Relaxed crystal structures

Ca2ZnAl3 (R-3m), relaxed in r2SCAN:
{"group": "R-3m", "cell": {"a": 5.617, "c": 13.639}, "sites": [["Ca", "6c", 0, 0, 0.3758], ["Zn", "3a", 0, 0, 0], ["Al", "9d", 0.5, 0, 0.5]]}

Ca2Mg3Al (P63/mmc), relaxed in r2SCAN:
{"group": "P6_3/mmc", "cell": {"a": 6.119, "c": 9.64}, "sites": [["Ca", "4f", "1/3", "2/3", 0.0575], ["Al", "2a", 0, 0, 0], ["Mg", "6h", 0.8341, 0.6682, 0.25]]}

Ca2ZnGa3 (P6/mmm), relaxed in r2SCAN:
{"group": "P6/mmm", "cell": {"a": 8.811, "c": 3.828}, "sites": [["Ca", "1a", 0, 0, 0], ["Ca", "3f", 0.5, 0, 0], ["Zn", "2d", "1/3", "2/3", 0.5], ["Ga", "6m", 0.1677, 0.3354, 0.5]]}

LiCa2Al3 (R-3m), relaxed in r2SCAN:
{"group": "R-3m", "cell": {"a": 5.688, "c": 13.995}, "sites": [["Ca", "6c", 0, 0, 0.378], ["Li", "3a", 0, 0, 0], ["Al", "9d", 0.5, 0, 0.5]]}

Ca2MgTl3 (P4/mmm), relaxed in r2SCAN:
{"group": "P4/mmm", "cell": {"a": 3.715, "c": 11.669}, "sites": [["Mg", "1a", 0, 0, 0], ["Ca", "2g", 0, 0, 0.3245], ["Tl", "2h", 0.5, 0.5, 0.1479], ["Tl", "1d", 0.5, 0.5, 0.5]]}

Ca2MgTl3 (P4/mmm), relaxed in PBE:
{"group": "P4/mmm", "cell": {"a": 3.827, "c": 11.473}, "sites": [["Mg", "1a", 0, 0, 0], ["Ca", "2g", 0, 0, 0.3255], ["Tl", "2h", 0.5, 0.5, 0.1483], ["Tl", "1d", 0.5, 0.5, 0.5]]}

SrCa2Tl3 (P4/mmm), relaxed in r2SCAN:
{"group": "P4/mmm", "cell": {"a": 3.926, "c": 11.785}, "sites": [["Sr", "1a", 0, 0, 0], ["Ca", "2g", 0, 0, 0.34], ["Tl", "2h", 0.5, 0.5, 0.1813], ["Tl", "1d", 0.5, 0.5, 0.5]]}

Ca2TlIn3 (P3m1), relaxed in r2SCAN:
{"group": "P3m1", "cell": {"a": 4.918, "c": 7.851}, "sites": [["Ca", "1a", 0, 0, 0.25], ["Ca", "1a", 0, 0, 0.7477], ["Tl", "1b", "1/3", "2/3", 0.4426], ["In", "1b", "1/3", "2/3", 0.0411], ["In", "1c", "2/3", "1/3", 0.5498], ["In", "1c", "2/3", "1/3", 0.9472]]}

Ca2MgAl3 (R-3m), relaxed in r2SCAN:
{"group": "R-3m", "cell": {"a": 5.788, "c": 14.041}, "sites": [["Ca", "6c", 0, 0, 0.378], ["Mg", "3a", 0, 0, 0], ["Al", "9d", 0.5, 0, 0.5]]}

Ca2MgTl3 (P-3m1), relaxed in r2SCAN:
{"group": "P-3m1", "cell": {"a": 5.327, "c": 6.592}, "sites": [["Mg", "1a", 0, 0, 0], ["Ca", "2d", "1/3", "2/3", 0.3142], ["Tl", "1b", 0, 0, 0.5], ["Tl", "2d", "1/3", "2/3", 0.8264]]}

Ca2Tl3In (P-3m1), relaxed in r2SCAN:
{"group": "P-3m1", "cell": {"a": 5.364, "c": 6.7}, "sites": [["In", "1a", 0, 0, 0], ["Ca", "2d", "1/3", "2/3", 0.306], ["Tl", "1b", 0, 0, 0.5], ["Tl", "2d", "1/3", "2/3", 0.8127]]}
